Relaxed structures: P63mc ZnO(10-10) on Pmn21 Cu2HgSiS4(110)

4 cells of ZnO(10-10) on 1 of Cu2HgSiS4(110), with [1-210] along [001]; the film is strained by −3.3% and −4.5% in the plane and +4.6% along its normal. The learned potential PET-MAD placed the film on the substrate, for up to three pairs of terminations. DFT then relaxed up to 6 Å on each side of the interface, with the rest of the substrate held and the rest of the film rigid, and the same atoms of each slab alone.

The interface (20 Cu, 10 Hg, 64 O, 40 S, 10 Si and 64 Zn atoms), relaxed in r2SCAN+rVV10:
208
Lattice="6.249 0 0 0 9.9333 0 0 0 60.48" pbc="T T F"
S 2.653 6.354 6.909
Hg 0.293 6.778 7.425
S 5.318 8.932 7.405
Cu 3.236 8.271 7.901
S 2.356 3.084 8.021
Si 3.094 4.982 8.503
S 5.25 4.908 8.601
Cu 0.268 3.074 8.701
S 2.049 9.687 9.108
Si 6.173 9.505 9.274
S 5.309 1.482 9.647
Cu 3.021 1.746 9.717
S 2.293 5.674 10.399
Cu 0.012 5.895 10.417
S 5.701 8.095 10.837
Hg 3.151 8.056 10.856
Hg 0.061 2.349 11.868
S 2.575 2.302 11.877
Cu 3.132 4.486 12.172
S 5.402 4.717 12.241
Cu 0.008 8.818 12.921
S 2.277 8.924 13.137
Si 3.1 0.942 13.447
S 5.23 0.814 13.597
S 2.106 5.47 13.964
Si 6.225 5.343 14.114
S 5.402 7.294 14.424
Cu 3.132 7.399 14.64
S 2.277 1.568 15.32
Cu 0.008 1.798 15.389
S 5.702 3.997 15.703
Hg 3.166 3.953 15.756
Hg 0.042 8.116 16.704
S 2.578 8.071 16.757
Cu 3.132 0.337 17.071
S 5.402 0.568 17.14
Cu 0.008 4.669 17.82
S 2.277 4.775 18.036
Si 3.1 6.726 18.345
S 5.23 6.598 18.496
S 2.106 1.321 18.863
Si 6.225 1.194 19.013
S 5.402 3.145 19.322
Cu 3.132 3.25 19.538
S 2.277 7.352 20.219
Cu 0.008 7.583 20.287
S 5.702 9.782 20.602
Hg 3.166 9.737 20.655
Hg 0.042 3.967 21.603
S 2.578 3.922 21.656
Cu 3.132 6.121 21.97
S 5.402 6.352 22.038
Cu 0.008 0.52 22.719
S 2.277 0.626 22.935
Si 3.1 2.577 23.244
S 5.23 2.449 23.395
S 2.106 7.106 23.762
Si 6.225 6.978 23.912
S 5.402 8.929 24.221
Cu 3.132 9.034 24.437
S 2.277 3.203 25.118
Cu 0.008 3.434 25.186
Hg 3.209 5.562 25.502
S 5.727 5.656 25.519
Hg 0.016 9.671 26.532
S 2.567 9.665 26.591
Cu 3.111 2.001 26.912
S 5.398 2.159 26.852
Cu 0.042 6.397 27.62
S 2.319 6.233 27.81
Si 3.065 8.195 28.087
S 5.189 8.27 28.447
S 2.083 3.016 28.718
Si 6.104 3.014 28.675
S 5.395 4.906 29.08
Cu 3.167 4.867 29.606
S 2.01 8.638 29.888
Hg 2.721 1.164 30.148
S 5.502 1.742 30.247
Cu 5.959 9.362 30.228
O 2.966 4.855 31.771
Zn 6.025 3.258 31.97
Zn 2.949 8.2 32.001
O 6.089 5.163 32.146
O 2.987 0.232 32.194
Zn 6.08 7.621 32.236
O 6.076 9.582 32.201
Zn 2.958 3.02 32.278
O 1.285 2.497 33.039
Zn 1.529 5.44 32.983
Zn 4.397 5.432 32.99
O 4.359 7.407 33.039
Zn 1.295 0.521 33.09
Zn 4.644 0.554 33.123
O 1.529 7.407 33.086
O 4.577 2.52 33.151
Zn 1.366 3.003 34.944
O 1.417 4.957 34.911
O 4.494 4.998 34.924
Zn 4.494 7.941 34.931
Zn 1.4 7.962 34.95
Zn 4.517 3.044 35.017
O 1.386 9.926 34.965
O 4.522 9.902 34.977
Zn 2.956 0.511 35.986
Zn 6.077 0.502 36.002
O 2.931 2.478 35.995
O 6.08 2.472 36.012
Zn 2.943 5.483 35.993
Zn 6.09 5.475 35.954
O 2.949 7.446 36.011
O 6.072 7.441 35.981
Zn 2.954 2.994 37.872
Zn 6.079 2.994 37.872
O 2.955 4.962 37.863
O 6.079 4.962 37.863
Zn 2.954 7.96 37.872
Zn 6.079 7.96 37.872
O 2.955 9.929 37.863
O 6.079 9.929 37.863
Zn 1.393 0.511 38.915
Zn 4.517 0.511 38.915
O 1.392 2.48 38.924
O 4.517 2.48 38.924
Zn 1.393 5.478 38.915
Zn 4.517 5.478 38.915
O 1.392 7.446 38.924
O 4.517 7.446 38.924
Zn 1.392 2.994 40.801
Zn 4.517 2.994 40.801
O 1.393 4.962 40.792
O 4.517 4.962 40.792
Zn 1.392 7.96 40.801
Zn 4.517 7.96 40.801
O 1.393 9.929 40.792
O 4.517 9.929 40.792
Zn 2.955 0.511 41.843
Zn 6.079 0.511 41.843
Zn 2.955 5.478 41.843
Zn 6.079 5.478 41.843
O 2.954 2.48 41.852
O 6.079 2.48 41.852
O 2.954 7.446 41.852
O 6.079 7.446 41.852
Zn 2.954 2.994 43.729
Zn 6.079 2.994 43.729
O 2.955 4.962 43.72
O 6.079 4.962 43.72
Zn 2.954 7.96 43.729
Zn 6.079 7.96 43.729
O 2.955 9.929 43.72
O 6.079 9.929 43.72
Zn 1.393 0.511 44.772
Zn 4.517 0.511 44.772
O 1.392 2.48 44.781
O 4.517 2.48 44.781
Zn 1.393 5.478 44.772
Zn 4.517 5.478 44.772
O 1.392 7.446 44.781
O 4.517 7.446 44.781
O 1.393 4.962 46.648
O 4.517 4.962 46.648
O 1.393 9.929 46.648
O 4.517 9.929 46.648
Zn 1.392 2.994 46.657
Zn 4.517 2.994 46.657
Zn 1.392 7.96 46.657
Zn 4.517 7.96 46.657
Zn 2.955 0.511 47.7
Zn 6.079 0.511 47.7
O 2.954 2.48 47.709
O 6.079 2.48 47.709
Zn 2.955 5.478 47.7
Zn 6.079 5.478 47.7
O 2.954 7.446 47.709
O 6.079 7.446 47.709
Zn 2.955 2.979 49.6
Zn 6.079 2.979 49.6
O 2.954 4.949 49.56
O 6.079 4.949 49.56
Zn 2.955 7.946 49.6
Zn 6.079 7.946 49.6
O 2.954 9.916 49.56
O 6.079 9.916 49.56
Zn 1.392 0.526 50.572
Zn 4.516 0.526 50.572
Zn 1.392 5.493 50.572
Zn 4.516 5.493 50.572
O 1.392 2.481 50.652
O 4.517 2.481 50.652
O 1.392 7.447 50.652
O 4.517 7.447 50.652
O 1.391 4.949 52.462
O 4.515 4.949 52.462
O 1.391 9.915 52.462
O 4.515 9.915 52.462
Zn 1.391 3.004 52.597
Zn 4.516 3.004 52.597
Zn 1.391 7.97 52.597
Zn 4.516 7.97 52.597
Zn 2.953 0.712 53.256
Zn 6.077 0.712 53.256
Zn 2.953 5.679 53.256
Zn 6.077 5.679 53.256
O 2.953 2.522 53.578
O 6.078 2.522 53.578
O 2.953 7.489 53.578
O 6.078 7.489 53.578

The strained slab of P63mc ZnO(10-10) alone (64 O and 64 Zn atoms), relaxed in r2SCAN+rVV10:
128
Lattice="6.249 0 0 0 9.9333 0 0 0 35.84" pbc="T T F"
O 2.969 0.016 7.128
O 6.093 0.021 7.128
O 2.969 4.987 7.128
O 6.093 4.982 7.128
Zn 6.092 3.172 7.449
Zn 2.968 8.139 7.449
Zn 2.968 3.177 7.45
Zn 6.093 8.144 7.451
Zn 1.408 0.5 8.11
Zn 4.53 0.5 8.11
Zn 1.405 5.467 8.11
Zn 4.532 5.467 8.11
O 1.407 2.446 8.245
O 4.53 2.446 8.245
O 1.405 7.413 8.245
O 4.531 7.412 8.245
Zn 1.406 2.991 10.134
Zn 4.531 2.991 10.134
O 1.408 4.945 10.053
O 4.533 4.945 10.054
Zn 1.406 7.957 10.134
Zn 4.531 7.957 10.134
O 1.408 9.911 10.054
O 4.532 9.912 10.054
Zn 2.97 0.477 11.107
Zn 6.095 0.477 11.107
O 2.969 2.447 11.146
O 6.093 2.447 11.146
Zn 2.97 5.443 11.107
Zn 6.095 5.443 11.107
O 2.969 7.413 11.146
O 6.093 7.413 11.146
Zn 2.969 2.975 13.006
Zn 6.094 2.975 13.006
O 2.97 4.944 12.997
O 6.094 4.944 12.997
Zn 2.969 7.942 13.006
Zn 6.094 7.942 13.006
O 2.97 9.91 12.997
O 6.094 9.91 12.997
Zn 1.407 0.492 14.049
Zn 4.532 0.492 14.049
Zn 1.407 5.459 14.049
Zn 4.532 5.459 14.049
O 1.407 2.461 14.058
O 4.532 2.461 14.058
O 1.407 7.428 14.058
O 4.532 7.428 14.058
Zn 1.407 2.975 15.935
Zn 4.532 2.975 15.935
O 1.408 4.944 15.926
O 4.532 4.944 15.926
Zn 1.407 7.942 15.935
Zn 4.532 7.942 15.935
O 1.408 9.91 15.926
O 4.532 9.91 15.926
Zn 2.97 0.492 16.977
Zn 6.094 0.492 16.977
O 2.97 2.461 16.987
O 6.094 2.461 16.987
Zn 2.97 5.459 16.977
Zn 6.094 5.459 16.977
O 2.97 7.428 16.987
O 6.094 7.428 16.987
Zn 2.969 2.975 18.863
Zn 6.094 2.975 18.863
O 2.97 4.944 18.854
O 6.094 4.944 18.854
Zn 2.969 7.942 18.863
Zn 6.094 7.942 18.863
O 2.97 9.91 18.854
O 6.094 9.91 18.854
Zn 1.407 0.492 19.906
Zn 4.532 0.492 19.906
O 1.407 2.461 19.915
O 4.532 2.461 19.915
Zn 1.407 5.459 19.906
Zn 4.532 5.459 19.906
O 1.407 7.428 19.915
O 4.532 7.428 19.915
Zn 1.407 2.975 21.791
Zn 4.532 2.975 21.791
O 1.408 4.944 21.782
O 4.532 4.944 21.782
Zn 1.407 7.942 21.791
Zn 4.532 7.942 21.791
O 1.408 9.91 21.782
O 4.532 9.91 21.782
Zn 2.97 0.492 22.834
Zn 6.094 0.492 22.834
O 2.97 2.461 22.843
O 6.094 2.461 22.843
Zn 2.97 5.459 22.834
Zn 6.094 5.459 22.834
O 2.97 7.428 22.843
O 6.094 7.428 22.843
Zn 2.97 2.961 24.733
Zn 6.094 2.961 24.733
O 2.97 4.93 24.695
O 6.094 4.93 24.695
Zn 2.97 7.927 24.733
Zn 6.094 7.927 24.733
O 2.97 9.897 24.695
O 6.094 9.897 24.695
Zn 1.407 0.508 25.706
Zn 4.531 0.508 25.706
Zn 1.407 5.474 25.706
Zn 4.531 5.474 25.706
O 1.407 2.462 25.786
O 4.532 2.462 25.786
O 1.407 7.429 25.786
O 4.532 7.429 25.786
O 1.406 4.93 27.596
O 4.53 4.93 27.596
O 1.406 9.897 27.596
O 4.53 9.897 27.596
Zn 1.406 2.985 27.731
Zn 4.531 2.985 27.731
Zn 1.406 7.952 27.731
Zn 4.531 7.952 27.731
Zn 2.968 0.694 28.39
Zn 6.092 0.694 28.39
Zn 2.968 5.66 28.39
Zn 6.092 5.66 28.39
O 2.968 2.504 28.712
O 6.093 2.504 28.712
O 2.968 7.47 28.712
O 6.093 7.47 28.712
